Relaxed structures: I41/a SrMoO4(001) on Pna21 ZnGeN2(010)

1 cell of SrMoO4(001) on 1 of ZnGeN2(010), with [010] along [001]; the film is strained by +0.9% and −3.9% in the plane and +1.2% along its normal. The learned potential PET-MAD placed the film on the substrate, for up to three pairs of terminations. DFT then relaxed up to 6 Å on each side of the interface, with the rest of the substrate held and the rest of the film rigid, and the same atoms of each slab alone.

The interface (12 Ge, 7 Mo, 24 N, 28 O, 7 Sr and 12 Zn atoms), relaxed in r2SCAN+rVV10:
90
Lattice="5.1819 0 0 0 5.4392 0 0 0 53.76" pbc="T T F"
N 0.705 3.039 7.304
Zn 5.066 4.74 7.623
N 3.161 4.91 7.557
Ge 2.374 3.295 7.713
N 3.169 2.18 8.929
Ge 2.58 0.425 9.034
Zn 5.179 2.222 8.984
N 0.723 0.347 9.139
N 3.314 5.092 10.562
N 0.551 3.241 10.743
Zn 2.585 3.19 10.691
Ge 5.177 5.018 10.669
N 0.561 0.53 12.161
Zn 2.595 0.453 12.265
Ge 0 2.301 12.258
N 3.322 2.36 12.353
N 0.731 3.08 13.771
Ge 2.591 3.138 13.866
Zn 0.004 4.986 13.859
N 3.152 4.909 13.963
N 3.152 2.189 15.371
Ge 2.591 0.418 15.468
Zn 0.004 2.267 15.475
N 0.731 0.36 15.563
N 3.322 5.079 16.981
Zn 2.595 3.172 17.069
Ge 0 5.021 17.076
N 0.561 3.25 17.173
N 0.561 0.53 18.581
Zn 2.595 0.453 18.685
Ge 0 2.301 18.678
N 3.322 2.36 18.773
N 0.731 3.08 20.191
Ge 2.591 3.136 20.293
Zn 0 4.981 20.268
N 3.151 4.907 20.375
N 3.142 2.197 21.813
Ge 2.58 0.421 21.869
Zn 5.18 2.258 21.872
N 0.722 0.358 21.956
N 3.314 5.087 23.385
Ge 5.173 5.03 23.481
Zn 2.601 3.192 23.566
N 0.565 3.268 23.566
N 0.557 0.533 24.944
Zn 2.546 0.622 24.964
Ge 5.141 2.274 24.987
N 3.331 2.423 25.328
O 0.904 2.695 26.478
O 3.141 4.949 26.597
Mo 2.576 3.354 27.175
Sr 0.078 0.419 27.55
O 3.792 2.516 28.135
O 1.527 3.993 28.497
O 1.408 1.253 29.466
O 3.938 5.225 29.556
Sr 0.024 3.193 30.393
Mo 2.617 0.48 30.5
O 3.346 1.795 31.443
O 1.829 4.64 31.448
O 0.774 1.751 32.437
O 4.406 4.667 32.44
Mo 5.179 0.492 33.418
Sr 2.587 3.211 33.443
O 3.952 1.278 34.425
O 1.227 5.149 34.424
O 1.226 2.43 35.464
O 3.953 3.998 35.465
Sr 2.589 0.492 36.447
Mo 5.179 3.211 36.471
O 4.406 1.948 37.45
O 0.775 4.469 37.454
O 1.815 1.947 38.461
O 3.365 4.471 38.458
Mo 2.588 3.212 39.439
Sr 5.178 0.492 39.464
O 3.818 2.429 40.444
O 1.361 3.997 40.446
O 1.347 1.257 41.504
O 3.83 5.17 41.503
Mo 2.588 0.491 42.506
Sr 5.178 3.211 42.471
O 3.368 1.768 43.463
O 1.804 4.654 43.462
O 0.819 1.793 44.494
O 4.353 4.635 44.486
Mo 5.174 0.493 45.414
Sr 2.586 3.214 45.452
O 3.994 1.318 46.413
O 1.164 5.101 46.416

The strained slab of I41/a SrMoO4(001) alone (7 Mo, 28 O and 7 Sr atoms), relaxed in r2SCAN+rVV10:
42
Lattice="5.1819 0 0 0 5.4392 0 0 0 33.6" pbc="T T F"
O 1.783 2.056 6.838
O 3.384 4.453 6.838
Sr 5.177 0.532 7.813
Mo 2.585 3.253 7.835
O 3.862 2.418 8.774
O 1.311 4.087 8.778
O 1.344 1.314 9.816
O 3.83 5.191 9.816
Mo 2.586 0.531 10.81
Sr 5.176 3.251 10.789
O 3.345 1.802 11.785
O 1.829 4.696 11.783
O 0.771 1.791 12.802
O 4.404 4.706 12.805
Mo 5.176 0.532 13.783
Sr 2.585 3.251 13.808
O 3.949 1.317 14.79
O 1.224 5.189 14.789
O 1.224 2.469 15.828
O 3.95 4.037 15.829
Sr 2.586 0.531 16.812
Mo 5.177 3.251 16.836
O 4.403 1.987 17.815
O 0.773 4.509 17.819
O 1.813 1.987 18.826
O 3.362 4.51 18.823
Sr 5.176 0.531 19.828
Mo 2.586 3.251 19.804
O 3.815 2.469 20.809
O 1.358 4.037 20.811
O 1.345 1.297 21.869
O 3.827 5.209 21.868
Sr 5.176 3.251 22.836
Mo 2.585 0.531 22.87
O 3.366 1.808 23.828
O 1.802 4.694 23.827
O 0.817 1.832 24.859
O 4.351 4.674 24.851
Mo 5.172 0.533 25.779
Sr 2.583 3.254 25.816
O 3.992 1.358 26.778
O 1.162 5.141 26.78

The interface (12 Ge, 7 Mo, 24 N, 28 O, 7 Sr and 12 Zn atoms), relaxed in r2SCAN+rVV10:
90
Lattice="5.1819 0 0 0 5.4392 0 0 0 53.76" pbc="T T F"
N 3.163 2.27 7.3
N 0.75 0.405 7.582
Zn 5.032 2.155 7.606
Ge 2.498 0.713 7.746
Zn 2.579 3.211 8.996
N 3.332 5.062 8.954
Ge 0.012 5.018 9.051
N 0.553 3.254 9.157
N 0.553 0.531 10.576
Zn 2.589 0.462 10.715
Ge 5.174 2.307 10.675
N 3.313 2.367 10.753
N 0.731 3.08 12.179
Ge 2.591 3.138 12.275
Zn 0.004 4.986 12.267
N 3.152 4.909 12.371
N 3.152 2.189 13.78
Ge 2.591 0.418 13.876
Zn 0.004 2.267 13.884
N 0.731 0.36 13.972
N 3.322 5.079 15.389
Zn 2.595 3.172 15.477
Ge 0 5.021 15.485
N 0.561 3.25 15.581
N 0.561 0.53 16.99
Zn 2.595 0.453 17.093
Ge 0 2.301 17.086
N 3.322 2.36 17.181
N 0.731 3.08 18.599
Ge 2.591 3.138 18.694
Zn 0.004 4.986 18.687
N 3.152 4.909 18.791
N 3.152 2.189 20.2
Ge 2.592 0.419 20.301
Zn 0.002 2.266 20.293
N 0.732 0.365 20.38
N 3.318 5.093 21.827
Zn 2.591 3.182 21.878
Ge 5.18 5.023 21.882
N 0.557 3.254 21.98
N 0.574 0.543 23.378
Ge 0.003 2.309 23.497
Zn 2.607 0.473 23.584
N 3.322 2.375 23.588
Zn 5.099 4.964 24.95
N 0.718 3.078 24.994
Ge 2.532 3.273 24.993
N 3.162 4.957 25.338
O 3.068 2.173 26.434
O 0.876 5.256 26.679
Mo 2.385 0.619 27.219
Sr 5.059 3.21 27.55
O 3.591 5.23 28.199
O 1.454 1.479 28.494
O 1.234 4.075 29.486
O 3.787 2.57 29.562
Sr 5.058 0.559 30.407
Mo 2.457 3.282 30.489
O 1.679 2.007 31.449
O 3.194 4.587 31.439
O 4.256 2.026 32.446
O 0.623 4.55 32.443
Sr 2.437 0.571 33.449
Mo 5.029 3.29 33.424
O 1.076 2.508 34.43
O 3.801 4.076 34.431
O 3.802 1.357 35.471
O 1.076 5.228 35.47
Mo 5.029 0.57 36.477
Sr 2.438 3.29 36.453
O 0.625 1.828 37.46
O 4.255 4.746 37.456
O 3.214 1.83 38.464
O 1.665 4.745 38.467
Mo 2.438 0.571 39.445
Sr 5.028 3.29 39.47
O 1.21 1.356 40.452
O 3.667 5.228 40.451
O 3.679 2.529 41.509
O 1.197 4.055 41.511
Sr 5.027 0.57 42.478
Mo 2.437 3.29 42.512
O 1.654 2.013 43.468
O 3.218 4.567 43.469
O 4.203 1.994 44.492
O 0.669 4.591 44.5
Mo 5.024 3.292 45.42
Sr 2.436 0.573 45.458
O 1.014 2.46 46.422
O 3.844 4.117 46.419
